Relaxed structures: Fm-3m Pt(111) on Im-3m V(111)

7 cells of Pt(111) on 3 of V(111), with [2-31] along [1-21]; the film is strained by −0.9% and −0.9% in the plane and +1.4% along its normal. The learned potential PET-MAD placed the film on the substrate, for up to three pairs of terminations. DFT then relaxed up to 6 Å on each side of the interface, with the rest of the substrate held and the rest of the film rigid, and the same atoms of each slab alone.

The interface (Pt42V42), relaxed in r2SCAN+rVV10:
84
Lattice="0 7.2968 0 -6.3192 -3.6484 0 0 0 38.4" pbc="T T F"
V -6.311 -1.221 7.157
V -4.205 2.427 7.157
V -2.098 6.075 7.157
V -4.204 -0.007 7.943
V -6.311 3.641 7.943
V -2.098 3.641 7.943
V -6.313 1.209 8.523
V -2.1 1.209 8.523
V -4.207 4.857 8.523
V -6.315 -1.219 9.46
V -4.209 2.43 9.46
V -2.102 6.078 9.46
V -4.21 -0.002 10.338
V -6.316 3.646 10.338
V -2.103 3.646 10.338
V -6.318 1.215 11.208
V -2.106 1.215 11.208
V -4.212 4.863 11.208
V -2.106 -1.216 12.05
V -4.213 2.432 12.05
V 0 2.432 12.05
V -4.186 -0.003 12.864
V -0.011 0.027 12.863
V -2.124 3.631 12.863
V -4.215 -2.429 13.722
V -2.106 1.222 13.732
V 0 4.868 13.663
V -6.316 -1.222 14.634
V -2.118 -1.207 14.634
V -4.204 2.445 14.638
V -4.109 -0.022 15.416
V -0.029 0.11 15.419
V -2.18 3.578 15.418
V -6.318 1.223 16.036
V -4.212 -2.426 16.297
V -2.105 1.222 16.422
V -6.312 -1.489 17.346
V -2.349 -1.075 17.344
V -3.968 2.587 17.35
V -4.788 0.358 17.756
V -1.513 3.982 17.757
V -0.009 6.626 17.758
Pt -4.212 -2.425 18.845
Pt -3.252 0.124 19.665
Pt -0.582 0.779 19.664
Pt -2.482 2.765 19.666
Pt -6.078 -0.364 19.773
Pt -5.064 2.221 19.775
Pt -1.488 5.457 19.772
Pt -5.696 -1.921 22.005
Pt -3.033 -1.385 22.005
Pt -2.103 1.228 22.018
Pt -3.899 3.337 22.004
Pt -4.808 0.692 22.077
Pt -1.212 3.835 22.074
Pt -0.289 6.447 22.074
Pt -4.508 -0.865 24.338
Pt -1.8 -0.332 24.343
Pt -3.594 1.752 24.345
Pt -0.892 2.263 24.345
Pt -5.395 3.833 24.335
Pt -2.7 4.364 24.335
Pt -6.308 1.228 24.363
Pt -4.199 -2.419 26.624
Pt -6.004 -0.335 26.624
Pt -3.296 0.187 26.624
Pt -0.588 0.708 26.624
Pt -5.101 2.272 26.624
Pt -2.393 2.793 26.624
Pt -1.491 5.399 26.624
Pt -5.705 -1.899 28.905
Pt -2.996 -1.378 28.905
Pt -4.802 0.707 28.905
Pt -2.094 1.228 28.905
Pt -3.899 3.313 28.905
Pt -1.191 3.834 28.905
Pt -0.288 6.44 28.905
Pt -4.505 -0.856 31.225
Pt -1.797 -0.335 31.225
Pt -6.31 1.229 31.225
Pt -3.602 1.75 31.225
Pt -0.894 2.271 31.225
Pt -5.408 3.835 31.225
Pt -2.699 4.356 31.225

The strained slab of Fm-3m Pt(111) alone (Pt42), relaxed in r2SCAN+rVV10:
42
Lattice="0 7.2968 0 -6.3192 -3.6484 0 0 0 25.6" pbc="T T F"
Pt -4.212 -2.421 7.06
Pt -6.017 -0.336 7.06
Pt -3.309 0.185 7.06
Pt -0.601 0.707 7.06
Pt -5.114 2.27 7.06
Pt -2.406 2.791 7.06
Pt -1.503 5.397 7.06
Pt -5.708 -1.902 9.38
Pt -3 -1.381 9.38
Pt -4.806 0.704 9.38
Pt -2.097 1.225 9.38
Pt -3.903 3.31 9.38
Pt -1.194 3.831 9.38
Pt -0.292 6.437 9.38
Pt -4.497 -0.858 11.66
Pt -1.789 -0.337 11.66
Pt -6.303 1.227 11.66
Pt -3.594 1.748 11.661
Pt -0.886 2.269 11.66
Pt -5.4 3.833 11.66
Pt -2.692 4.354 11.66
Pt -4.19 -2.419 13.94
Pt -5.995 -0.335 13.94
Pt -3.287 0.186 13.94
Pt -0.579 0.708 13.94
Pt -5.092 2.271 13.94
Pt -2.384 2.792 13.94
Pt -1.481 5.399 13.94
Pt -5.695 -1.899 16.22
Pt -2.987 -1.378 16.22
Pt -4.793 0.707 16.22
Pt -2.084 1.228 16.22
Pt -3.89 3.313 16.22
Pt -1.182 3.834 16.22
Pt -0.279 6.44 16.22
Pt -4.496 -0.856 18.54
Pt -1.788 -0.335 18.54
Pt -6.301 1.229 18.54
Pt -3.593 1.75 18.54
Pt -0.885 2.271 18.54
Pt -5.399 3.835 18.54
Pt -2.69 4.356 18.54
